Relaxed structures: amorphous SiO2/HfO2 with an oxide layer of 75% Nb and 25% In

Each slab has the added oxide between SiO2 below and HfO2 above. Learned potentials melted, quenched and relaxed it. DFT then relaxed only its middle, for up to 12 steps.

A slab (Hf24In2Nb6O114Si24), relaxed in r2SCAN:
170
Lattice="10.5 0 0 0 10.5 0 0 0 30" pbc="T T F"
O 7.008 1.477 5.49
O 7.602 4.289 5.523
O 7.91 9.407 5.576
O 3.692 1.853 5.691
O 8.846 6.849 5.749
O 3.615 4.779 5.791
O 2.352 7.379 5.866
O 5.194 10.15 5.894
O 0.074 8.82 6.099
Si 6.789 10.482 6.135
O 2.514 9.981 6.192
Si 7.038 2.917 6.26
Si 9.007 8.393 6.301
Si 3.836 0.393 6.444
Si 3.943 3.288 6.445
Si 7.943 5.652 6.396
Si 2.973 6.073 6.613
Si 1.629 8.667 6.587
O 6.534 6.389 6.708
O 5.534 3.272 6.801
O 8.116 2.613 7.426
O 1.665 5.462 7.365
O 4.109 6.675 7.619
O 2.869 3.189 7.675
O 8.678 5.124 7.76
O 6.96 10.434 7.755
O 8.649 8.45 7.9
O 3.984 0.674 8.05
O 0.127 3.354 7.978
Si 5.672 6.67 8.039
Si 1.584 4.051 8.143
O 1.655 8.47 8.213
Si 9.042 3.619 8.274
O 6.181 8.06 8.735
Si 7.398 9.168 8.676
O 5.913 5.393 9.007
Si 3.404 0.761 9.545
O 1.937 0.047 9.701
O 1.727 4.252 9.749
O 8.934 3.361 9.832
Si 1.653 8.941 9.752
O 7.718 9.729 10.143
O 3.278 2.175 10.238
O 4.556 10.428 10.344
Si 5.692 4.752 10.497
O 0.308 8.449 10.507
O 2.926 8.393 10.635
O 6.535 3.381 10.741
O 4.121 4.546 10.663
Si 2.817 3.626 10.765
Si 8.078 3.02 11.142
Si 4.275 9.11 11.194
O 5.521 8.129 11.324
O 8.276 1.446 11.524
Si 7.937 10.345 11.632
O 6.094 5.73 11.714
Si 10.152 8.139 11.982
O 9.479 6.66 12.146
O 2.28 3.564 12.256
O 8.629 4.033 12.266
O 9.107 9.375 12.265
Si 5.391 6.964 12.472
O 6.619 10.29 12.585
O 4.047 9.712 12.764
O 3.807 7.056 12.858
Si 9.368 5.261 13.042
O 0.923 8.142 13.022
O 4.99 1.764 13.363
Si 5.307 0.149 13.472
O 0.34 4.777 13.482
Si 1.501 3.641 13.678
O 6.213 7.285 13.818
Nb 2.618 8.337 13.822
O 0.952 2.19 14.063
O 5.813 4.652 14.268
O 8.45 5.534 14.348
Nb 5.662 2.936 14.742
O 2.262 9.883 14.703
O 2.551 4.178 14.818
O 7.369 2.139 15.005
O 5.388 10.297 15.002
Nb 6.953 6.277 15.285
O 2.963 7.333 15.36
O 9.625 10.401 15.541
In 1.084 0.914 15.625
O 8.281 7.638 15.817
O 0.471 7.678 16.164
O 4.656 2.929 16.287
Nb 8.294 1.308 16.455
Nb 9.523 8.748 16.545
O 5.847 7.432 16.61
O 9.9 2.242 16.685
Hf 2.885 4.047 16.732
O 6.608 5.097 16.704
In 5.581 9.501 16.877
O 7.587 10.089 17.006
O 1.844 2.463 17.052
Nb 2.319 8.016 17.06
O 3.539 9.387 17.217
O 1.042 9.811 17.22
O 1.881 5.736 17.377
O 7.295 2.2 17.729
Hf 5.692 6.146 18.262
O 4.309 4.347 18.436
O 3.867 7.192 18.404
O 9.462 8.447 18.479
Hf 0.343 2.511 18.554
O 9.744 4.335 18.633
O 9.624 0.786 18.713
O 4.836 0.974 18.684
Hf 5.747 2.757 18.859
O 1.421 7.825 18.879
Hf 0.716 5.788 19.067
Hf 0.647 9.836 19.219
O 1.681 3.954 19.323
O 6.742 4.614 19.326
O 6.957 7.215 19.255
O 1.681 1.173 19.404
Hf 3.539 0.639 20.184
Hf 8.468 4.236 20.21
Hf 8.358 8.099 20.194
O 7.306 9.749 20.225
Hf 8.373 0.844 20.317
Hf 3.362 4.525 20.302
Hf 3.25 7.821 20.251
O 7.154 2.422 20.352
O 2.176 9.544 20.471
O 9.785 2.612 20.637
O 4.337 2.66 20.63
O 2.028 6.094 20.573
O 9.569 6.108 20.55
O 4.604 6.106 20.683
O 4.574 9.459 20.716
O 9.845 9.637 20.782
O 3.392 0.849 22.361
O 8.641 0.832 22.36
O 3.392 4.343 22.354
O 8.641 4.333 22.355
O 8.641 7.835 22.358
O 3.391 7.851 22.357
O 5.92 4.34 22.55
O 0.671 0.842 22.556
O 5.921 0.84 22.553
O 0.671 4.34 22.556
O 0.669 7.845 22.557
O 5.92 7.843 22.552
Hf 4.805 2.59 22.839
Hf 10.057 2.589 22.841
Hf 4.809 6.092 22.835
Hf 10.059 6.089 22.841
Hf 4.804 9.592 22.843
Hf 10.055 9.592 22.845
Hf 2.141 0.845 23.947
Hf 7.39 0.835 23.944
Hf 2.146 4.342 23.942
Hf 7.394 4.335 23.94
Hf 2.143 7.845 23.944
Hf 7.392 7.835 23.943
O 3.439 2.598 24.316
O 8.686 2.583 24.313
O 3.442 6.095 24.308
O 8.691 6.079 24.313
O 3.437 9.596 24.317
O 8.686 9.58 24.319
O 0.996 2.594 24.372
O 6.245 2.588 24.367
O 1.001 6.094 24.367
O 6.248 6.088 24.364
O 0.994 9.597 24.373
O 6.244 9.588 24.371

A slab (Hf24In2Nb6O114Si24), relaxed in r2SCAN:
170
Lattice="10.5 0 0 0 10.5 0 0 0 30" pbc="T T F"
O 0.666 5.363 5.344
O 9.705 2.914 5.426
O 2.442 7.147 5.714
O 4.953 0.424 5.785
O 10.183 0.298 5.853
O 7.594 1.298 5.864
O 0.193 8.203 5.95
O 2.316 9.972 5.951
Si 9.18 1.547 6.203
Si 10.303 4.247 6.16
O 4.221 5.457 6.192
Si 0.956 6.766 6.167
O 5.508 2.968 6.32
O 4.506 8.368 6.412
Si 0.749 9.684 6.416
Si 6.073 1.426 6.467
O 6.653 5.391 6.457
Si 3.874 9.891 6.487
O 9.153 5.271 6.618
Si 3.725 6.947 6.65
Si 5.353 4.503 6.837
O 0.578 3.699 7.481
Si 7.882 5.614 7.463
O 9.308 1.839 7.801
O 0.909 6.389 7.766
O 6.154 0.969 8.032
O 0.769 9.697 8.049
O 7.91 7.113 8.113
O 3.804 10.355 8.051
O 3.369 6.848 8.246
O 5.13 4.514 8.458
Si 10.492 2.656 8.576
O 7.689 4.542 8.684
Si 4.909 0.551 9.001
O 1.204 1.643 8.954
Si 2.011 6.292 8.952
Si 0.991 0.085 9.377
Si 6.316 4.748 9.545
O 4.394 1.921 9.697
O 2.25 4.828 9.675
Si 7.752 7.178 9.727
O 9.881 3.353 9.895
O 6.421 6.278 10.105
O 1.523 7.24 10.176
O 5.293 10.086 10.242
O 10.151 0.063 10.309
O 2.209 10.082 10.327
O 9.071 6.463 10.354
O 7.673 8.637 10.407
O 6.139 3.7 10.738
Si 4.938 2.658 11.038
Si 2.413 4.402 11.26
Si 10.008 3.413 11.512
O 3.664 3.455 11.61
O 1.082 3.666 11.808
Si 1.624 7.041 11.789
Si 5.259 10.43 11.838
Si 10.023 0.426 11.894
O 5.582 1.529 12.027
Si 9.219 6.255 11.956
Si 7.767 8.819 12.035
Si 2.283 9.913 11.952
O 9.565 1.972 12.123
O 2.608 5.79 12.082
O 9.124 4.631 12.17
O 0.177 6.729 12.433
O 2.182 8.383 12.432
O 3.759 10.343 12.449
O 1.016 0.251 12.533
O 6.332 9.424 12.524
O 8.905 9.899 12.469
O 8.132 7.314 12.612
O 5.365 3.897 14.462
O 0.391 9.337 15.02
O 6.285 0.408 15.086
O 7.559 5.733 15.282
In 5.16 2.078 15.435
Nb 5.916 5.095 15.766
O 3.268 1.422 15.86
O 2.176 6.098 16.002
O 7.672 8.231 15.981
O 4.75 6.597 16.078
Nb 7.407 10.172 16.371
O 0.334 2.436 16.458
O 10.11 7.036 16.64
Nb 0.465 8.896 16.665
O 8.115 1.386 16.806
In 0.673 5.009 16.849
O 5.708 3.502 16.95
Nb 8.24 6.731 16.957
Nb 2.011 1.822 17.131
O 9.202 4.664 17.204
O 2.441 8.506 17.245
O 2.466 3.711 17.338
Nb 3.289 6.796 17.267
O 9.276 9.595 17.421
O 1.179 0.048 17.586
O 6.71 5.658 17.647
O 6.19 9.778 17.642
Hf 9.266 2.681 17.799
O 1.479 5.938 18.617
O 4.045 5.686 18.717
O 8.107 7.573 18.779
O 2.774 1.264 18.918
O 0.608 3.18 19.035
Hf 5.986 4.22 18.971
O 4.202 8.187 18.977
O 7.695 3.206 19.083
O 0.589 8.313 19.05
O 9.394 1.201 19.294
O 4.247 3.346 19.344
Hf 2.36 9.608 19.264
Hf 2.443 4.227 19.377
O 5.87 1.125 19.538
Hf 9.51 9.599 19.483
Hf 5.756 9.604 19.605
O 7.681 10.138 20.28
O 6.13 5.701 20.381
O 3.99 10.258 20.431
O 0.783 10.427 20.364
O 9.57 5.707 20.499
Hf 0.766 6.828 20.492
Hf 7.634 1.73 20.56
Hf 4.226 1.763 20.582
Hf 0.53 1.887 20.606
Hf 7.931 6.725 20.646
Hf 4.225 6.848 20.561
O 2.516 5.62 20.884
O 2.448 8.169 20.962
O 2.366 2.82 21.07
O 5.913 8.157 21.074
O 9.446 8.217 21.092
O 9.359 2.749 21.228
O 5.984 2.91 21.159
O 0.697 6.953 22.743
O 7.69 6.954 22.746
O 0.688 1.703 22.761
O 4.191 1.7 22.756
O 7.689 1.704 22.755
O 4.191 6.952 22.753
O 0.696 4.228 22.945
O 4.194 4.228 22.946
O 7.694 4.231 22.944
O 0.694 9.483 22.939
O 7.692 9.482 22.947
O 4.195 9.479 22.952
Hf 2.444 3.113 23.239
Hf 5.944 3.114 23.235
Hf 9.443 3.116 23.24
Hf 2.443 8.365 23.231
Hf 5.944 8.366 23.237
Hf 9.443 8.369 23.225
Hf 0.693 0.448 24.341
Hf 4.194 0.451 24.341
Hf 7.694 0.453 24.339
Hf 0.696 5.705 24.329
Hf 4.195 5.699 24.336
Hf 7.695 5.704 24.332
O 2.443 1.745 24.715
O 5.941 1.745 24.71
O 9.437 1.749 24.717
O 2.438 6.997 24.706
O 5.947 6.994 24.709
O 9.445 6.999 24.696
O 2.446 4.554 24.761
O 5.945 4.553 24.76
O 9.445 4.559 24.759
O 2.44 9.802 24.76
O 5.946 9.803 24.767
O 9.446 9.805 24.757

A slab (Hf24In2Nb6O114Si24), relaxed in r2SCAN:
170
Lattice="10.5 0 0 0 10.5 0 0 0 30" pbc="T T F"
O 9.567 7.525 5.304
O 6.724 8.22 5.282
O 1.742 6.793 5.759
O 4.538 7.1 5.803
Si 8.147 7.855 6.072
Si 5.357 8.448 6.221
Si 0.199 6.823 6.282
O 7.968 3.675 6.452
O 10.166 5.298 6.531
Si 3.17 6.574 6.532
O 4.016 9.436 6.563
O 6.979 1.038 6.744
O 5.403 3.307 6.732
O 3.407 5.007 6.783
O 7.877 6.436 6.916
O 8.493 9.266 6.854
Si 6.842 2.643 7.08
Si 8.683 5.002 7.138
O 6.141 8.973 7.578
Si 7.304 10.127 7.565
Si 4.506 4.257 7.699
O 0.11 7.643 7.684
O 3.148 7.397 7.936
Si 3.329 9.028 8.011
O 1.824 9.548 8.261
O 5.345 5.358 8.612
O 6.963 2.756 8.69
O 3.683 3.305 8.71
O 8.854 4.557 8.711
Si 0.592 8.653 8.848
O 7.638 0.006 9.092
O 9.391 1.949 9.337
O 4.172 9.455 9.327
O 10.077 9.801 9.331
Si 8.36 3.222 9.461
Si 9.033 0.407 9.801
O 1 7.743 10.139
Si 5.387 5.445 10.214
Si 3.794 2.981 10.313
O 4.036 1.39 10.489
O 9.358 6.308 10.491
O 6.828 5.95 10.651
O 4.324 6.504 10.725
Si 4.213 10.295 10.718
O 5.058 3.933 10.813
O 8.302 3.826 10.993
O 2.552 3.528 11.204
Si 8.215 5.458 11.248
Si 0.182 6.883 11.242
O 5.691 10.009 11.338
O 8.858 0.379 11.408
O 0.893 5.519 11.789
In 3.027 5.607 11.911
O 3.15 9.824 11.885
O 10.052 7.89 12.373
O 0.107 1.991 12.551
Si 9.243 1.232 12.722
O 2.432 7.368 12.678
O 7.415 8.528 12.682
O 8.283 5.997 12.81
Si 6.059 9.38 12.772
In 1.102 3.679 12.875
Si 3.229 8.661 13.048
O 7.926 2.125 13.125
Si 8.648 7.575 13.11
O 4.839 8.481 13.344
O 3.15 4.375 13.688
O 6.206 0.151 13.813
O 9.316 0.196 14.035
O 5.478 2.723 14.028
Si 6.705 1.683 14.059
O 0.085 4.334 14.539
O 2.566 8.998 14.537
O 8.915 7.938 14.673
Nb 4.167 3.675 15.094
O 5.21 5.264 15.385
O 7.318 1.456 15.612
O 2.534 2.832 15.598
Nb 9.068 0.265 15.873
Si 0.311 4.972 15.951
O 1.654 5.919 16.051
O 7.008 7.233 16.3
O 2.439 0.32 16.448
O 4.861 1.976 16.439
O 9.637 6.028 16.442
Nb 2.885 9.078 16.37
O 4.761 9.555 16.407
O 10.197 1.531 16.452
Nb 8.803 7.66 16.526
O 10.043 9.299 16.607
Nb 5.835 0.502 16.783
O 7.568 9.796 16.866
O 3.796 7.106 16.966
Hf 1.549 2.023 17.093
Nb 5.743 6.064 17.064
O 0.45 3.929 17.205
O 3.708 4.551 17.185
Si 2.745 5.899 17.221
O 6.949 4.733 17.374
O 1.739 8.543 17.809
O 6.033 7.873 18.621
O 8.964 8.015 18.564
O 5.906 0.38 18.674
O 1.401 0.616 18.701
O 2.135 5.747 18.753
O 2.096 2.989 18.884
Hf 0.261 9.453 18.943
O 9.031 0.087 18.968
O 9.001 2.887 18.964
O 5.275 5.563 19.001
O 5.526 2.998 19.056
O 9.063 5.365 19.082
Hf 7.337 9.328 19.164
Hf 0.156 4.07 19.3
Hf 7.331 4.056 19.318
Hf 3.839 4.061 19.351
O 0.409 7.9 20.287
Hf 9.104 6.78 20.448
Hf 5.567 6.961 20.432
Hf 2.069 1.4 20.488
Hf 5.471 1.457 20.492
Hf 9.036 1.462 20.477
Hf 2.175 6.848 20.542
O 3.794 7.885 20.479
O 0.297 2.605 20.7
O 7.435 7.96 20.72
O 3.744 2.648 20.775
O 7.29 2.567 20.763
O 0.323 0.015 20.896
O 7.203 0.055 20.875
O 3.77 0.198 20.879
O 3.658 5.326 20.937
O 0.372 5.386 20.893
O 7.23 5.396 20.869
O 2.028 1.24 22.574
O 5.539 1.241 22.572
O 9.033 1.247 22.572
O 2.036 6.489 22.567
O 5.531 6.492 22.569
O 9.032 6.495 22.566
O 2.034 3.96 22.763
O 5.532 3.962 22.759
O 9.033 3.967 22.767
O 2.031 9.212 22.764
O 5.532 9.214 22.768
O 9.031 9.217 22.763
Hf 0.284 5.079 23.049
Hf 3.783 5.078 23.05
Hf 7.282 5.081 23.049
Hf 0.281 10.332 23.055
Hf 3.781 10.326 23.055
Hf 7.282 10.332 23.056
Hf 2.032 2.493 24.157
Hf 5.533 2.495 24.154
Hf 9.032 2.494 24.158
Hf 2.031 7.74 24.152
Hf 5.531 7.741 24.155
Hf 9.031 7.745 24.151
O 0.279 1.199 24.532
O 3.784 1.198 24.524
O 7.286 1.2 24.532
O 0.284 6.448 24.521
O 3.782 6.446 24.525
O 7.281 6.449 24.524
O 0.283 3.642 24.581
O 3.783 3.64 24.58
O 7.28 3.643 24.578
O 0.28 8.889 24.58
O 3.779 8.888 24.583
O 7.282 8.89 24.581

A slab (Hf24In2Nb6O114Si24), relaxed in r2SCAN:
170
Lattice="10.5 0 0 0 10.5 0 0 0 30" pbc="T T F"
O 8.241 4.316 5.336
O 5.349 4.508 5.469
O 0.232 5.026 5.455
O 10.277 2.437 5.858
O 2.716 5.594 5.869
O 0.695 7.567 5.926
Si 9.689 3.949 6.042
O 0.072 10.287 6.104
Si 6.854 4.629 6.151
O 8.18 1.117 6.298
Si 1.188 6.043 6.273
O 2.595 9.152 6.285
Si 3.985 4.705 6.394
O 5.634 1.477 6.518
O 3.477 3.138 6.633
Si 0.996 9.025 6.592
Si 9.772 1.103 6.656
O 6.851 6.189 6.661
O 5.046 8.304 7.097
Si 7.044 1.832 7.213
Si 4.295 1.884 7.33
O 6.988 3.467 7.302
Si 3.743 9.258 7.434
O 3.729 0.395 7.647
O 4.532 5.652 7.645
Si 5.669 6.847 7.6
O 9.613 4.097 7.669
O 0.929 5.877 7.884
O 0.747 9.041 8.203
O 9.845 1.242 8.307
O 7.288 1.22 8.709
O 4.702 2.615 8.714
Si 10.188 5.199 8.707
O 3.22 8.6 8.827
O 8.946 6.193 8.992
O 6.398 7.083 9.025
Si 8.692 1.325 9.481
Si 1.79 8.97 9.514
Si 7.595 6.399 9.887
O 0.434 4.566 9.976
O 1.626 10.41 10.238
Si 4.315 2.776 10.257
O 8.796 0.045 10.445
O 8.458 2.687 10.358
O 3.155 3.928 10.414
O 7.245 4.989 10.579
O 1.849 7.936 10.784
O 3.677 1.413 10.86
Si 1.59 3.926 10.892
O 1.198 2.362 11.042
O 5.714 2.999 11.001
Si 7.258 3.487 11.143
O 7.825 7.428 11.096
Si 2.136 1.047 11.245
O 3.883 6.46 11.965
Si 8.321 10.215 11.96
O 9.998 6.463 12.119
Si 2.865 7.699 12.072
O 6.723 9.835 12.131
O 1.51 4.746 12.292
Si 8.795 7.5 12.375
O 3.802 9.03 12.434
O 9.295 9.023 12.457
O 7.514 3.323 12.737
O 2.134 0.743 12.832
O 8.645 0.995 12.86
Si 0.719 5.96 13.034
O 1.781 7.181 13.251
Nb 5.251 9.912 13.425
Si 7.635 1.964 13.672
In 4.087 5.367 13.657
O 3.496 3.367 13.814
O 8.096 7.154 13.781
O 6.229 1.166 13.901
O 5.999 5.669 14.197
Nb 2.483 1.94 14.313
O 0.797 2.6 14.448
O 0.085 5.326 14.391
O 5.824 8.413 14.353
Si 6.716 7.012 14.601
O 3.945 0.116 14.729
O 8.505 2.477 14.955
Nb 9.83 3.83 15.338
O 3.574 6.447 15.414
O 8.139 9.798 15.64
O 2.799 1.957 16.238
O 7.146 7.04 16.201
O 8.465 4.692 16.359
O 0.358 3.721 16.811
O 5.324 4.21 16.796
Nb 8.238 8.587 16.848
In 3.857 10.247 16.83
O 2.345 8.608 16.869
Nb 3.399 6.974 17.12
O 10.027 8.22 17.148
O 2.8 4.861 17.334
O 4.858 8.352 17.288
O 4.982 1.42 17.421
Nb 3.782 3.227 17.354
Hf 7.011 4.889 17.619
Hf 1.014 8.677 18.447
Hf 0.857 4.769 18.517
O 1.807 6.734 18.464
O 7.515 9.316 18.481
O 2.233 10.455 18.628
O 2.184 2.805 18.731
O 9.83 5.986 18.915
O 4.36 6.579 18.915
O 7.259 3.386 18.957
O 7.093 6.424 18.959
O 10.141 10.174 19.018
O 4.608 3.245 19.132
O 10.179 3.082 19.238
Hf 5.732 1.53 19.288
Hf 5.78 8.134 19.299
O 4.946 10.082 19.306
Hf 0.767 1.352 19.408
O 7.415 1.113 20.259
O 2.044 8.448 20.297
Hf 8.617 2.933 20.449
O 1.841 4.847 20.35
Hf 8.636 6.611 20.401
Hf 8.558 9.88 20.393
Hf 3.063 6.537 20.48
Hf 3.263 10.079 20.503
Hf 3.166 3.223 20.579
O 7.237 8.313 20.723
O 2.025 1.294 20.891
O 4.532 1.446 20.948
O 9.778 8.231 20.889
O 9.792 1.253 20.982
O 4.47 8.207 20.961
O 9.156 4.77 21.075
O 4.285 4.88 21.074
O 3.257 3.048 22.63
O 8.507 3.041 22.631
O 3.256 6.543 22.63
O 8.506 6.545 22.63
O 3.255 10.041 22.629
O 8.505 10.044 22.631
O 0.536 3.042 22.826
O 5.785 3.043 22.828
O 0.534 6.539 22.827
O 5.785 6.544 22.826
O 0.532 10.041 22.827
O 5.786 10.044 22.827
Hf 4.673 1.292 23.111
Hf 9.921 1.293 23.113
Hf 4.671 4.794 23.113
Hf 9.921 4.79 23.114
Hf 4.671 8.294 23.112
Hf 9.92 8.29 23.113
Hf 2.009 3.042 24.217
Hf 7.259 3.042 24.217
Hf 2.008 6.54 24.217
Hf 7.257 6.543 24.216
Hf 2.007 10.041 24.214
Hf 7.259 10.043 24.218
O 0.864 1.292 24.64
O 3.305 1.294 24.582
O 6.113 1.292 24.642
O 8.556 1.296 24.588
O 0.862 4.791 24.643
O 3.305 4.796 24.589
O 6.112 4.794 24.64
O 8.553 4.793 24.585
O 0.864 8.291 24.637
O 3.306 8.292 24.587
O 6.114 8.295 24.64
O 8.556 8.293 24.589

A slab (Hf24In2Nb6O114Si24), relaxed in r2SCAN:
170
Lattice="10.5 0 0 0 10.5 0 0 0 30" pbc="T T F"
O 6.974 1.133 5.37
O 1.548 0.157 5.594
O 4.211 0.313 5.551
O 9.504 0.503 5.56
O 8.792 3.213 5.56
Si 8.408 1.641 5.958
O 10.424 8.464 6.088
Si 5.689 0.572 6.221
O 9.564 5.928 6.208
Si 2.854 0.858 6.266
O 3.076 2.492 6.341
Si 0.152 10.073 6.253
Si 8.686 4.574 6.505
O 7.142 5.053 6.487
O 6.045 9.573 6.715
Si 9.586 7.378 6.985
O 4.683 4.481 7.103
O 8.088 7.968 7.084
O 5.433 1.809 7.257
Si 4.251 2.934 7.403
O 8.391 1.663 7.593
Si 5.97 5.375 7.55
O 5.741 6.997 7.629
Si 6.633 8.383 7.628
O 2.651 0.529 7.876
O 0.504 2.255 7.931
O 0.215 10.229 7.889
O 9.149 4.119 7.999
Si 9.465 2.589 8.395
Si 1.196 0.878 8.51
O 10.138 7.206 8.518
O 3.826 2.789 8.942
O 6.43 4.784 8.986
O 6.766 9.087 9.07
Si 5.059 3.9 9.636
Si 0.754 6.781 9.598
O 2.389 7.161 9.609
O 1.171 5.185 9.895
O 9.341 2.534 10.035
O 1.305 0.563 10.139
O 4.062 5.021 10.245
O 5.993 2.879 10.355
Si 2.646 5.755 10.463
Si 6.958 9.379 10.615
O 6.912 0.459 10.823
O 0.208 7.464 10.935
O 8.426 8.847 10.939
Si 6.407 1.829 11.47
Si 9.077 3.149 11.535
O 9.088 4.8 11.537
O 5.848 8.628 11.513
Si 1.392 0.014 11.699
Si 9.693 8.378 11.764
O 2.474 5.925 12.068
O 0 9.747 12.137
O 7.712 2.513 12.155
O 2.547 9.463 12.188
O 5.053 1.603 12.276
O 1.775 1.243 12.696
O 10.177 2.797 12.685
O 9.115 7.287 12.844
Si 9.194 5.659 12.928
Si 5.705 8.142 13.045
O 6.182 6.616 13.119
O 2.311 3.683 13.438
O 5.3 4.076 13.405
Si 1.865 5.229 13.381
O 0.223 5.454 13.585
O 4.176 8.06 13.556
Hf 4.061 2.393 13.748
Si 3.2 9.355 13.691
O 7.986 5.057 13.84
Si 6.336 5.22 13.906
O 6.452 9.222 14.011
O 4.154 0.139 14.086
Nb 0.77 2.171 14.132
O 10.17 0.788 14.685
O 2.375 6.009 14.73
O 5.604 1.994 15.03
O 2.268 9.055 14.987
O 2.486 1.778 15.166
Nb 5.855 0.014 15.339
O 9.908 8.402 15.353
O 5.892 5.345 15.494
In 0.745 6.931 15.719
O 0.555 3.234 15.766
O 7.665 0.02 15.879
Nb 9.762 10.029 16.128
In 3.913 5.974 16.152
O 7.957 3.8 16.298
O 3.856 3.839 16.387
O 4.781 9.484 16.416
Hf 6.033 3.441 16.495
O 10.23 5.566 16.87
Hf 2.814 9.551 16.981
O 0.888 10.272 16.999
Hf 2.299 2.616 17.079
O 2.269 7.32 17.133
O 9.062 1.692 17.165
Nb 9.612 3.867 17.187
O 6.027 1.342 17.321
O 3.313 0.973 17.74
O 4.996 6.695 17.702
O 8.754 9.566 17.784
Nb 7.865 0.679 18.039
O 0.628 2.848 18.273
O 6.08 3.568 18.509
O 3.272 3.239 18.887
O 8.93 3.885 18.949
O 3.056 8.916 18.925
O 0.051 8.171 18.998
O 6.282 8.802 18.991
Hf 4.83 1.885 19.059
Hf 1.724 7.205 19.239
Nb 5.333 7.173 19.427
O 9.305 0.757 19.656
O 6.796 1.104 19.682
O 1.343 5.351 19.68
O 3.678 6.28 20.043
Hf 10.205 2.533 20.1
O 6.617 5.985 20.063
Hf 6.862 4.038 20.376
Hf 10.118 9.495 20.391
O 1.193 0.446 20.455
O 4.52 0.517 20.473
Hf 2.865 4.39 20.487
Hf 6.437 9.829 20.664
Hf 2.844 9.946 20.673
O 5.005 3.269 20.875
O 1.493 8.34 21.044
O 8.276 8.898 20.995
O 8.42 3.014 21.117
O 1.392 3.088 21.079
O 4.896 8.454 21.061
O 3.115 4.389 22.698
O 6.626 4.387 22.701
O 10.123 4.389 22.701
O 3.118 9.636 22.693
O 6.626 9.637 22.695
O 10.121 9.637 22.694
O 3.117 1.86 22.893
O 6.623 1.859 22.89
O 10.119 1.861 22.895
O 3.121 7.109 22.893
O 6.619 7.107 22.889
O 10.118 7.108 22.893
Hf 1.368 2.976 23.184
Hf 4.87 2.973 23.177
Hf 8.371 2.978 23.182
Hf 1.368 8.223 23.175
Hf 4.871 8.224 23.178
Hf 8.37 8.225 23.176
Hf 3.118 0.384 24.28
Hf 6.621 0.388 24.28
Hf 10.119 0.385 24.281
Hf 3.118 5.637 24.285
Hf 6.619 5.64 24.284
Hf 10.119 5.638 24.287
O 4.866 4.342 24.648
O 1.372 9.588 24.65
O 4.87 9.592 24.648
O 1.368 1.531 24.71
O 4.87 1.533 24.702
O 8.369 1.535 24.709
O 1.371 4.341 24.66
O 8.374 4.343 24.659
O 1.368 6.785 24.708
O 4.871 6.785 24.71
O 8.365 6.786 24.707
O 8.373 9.591 24.651
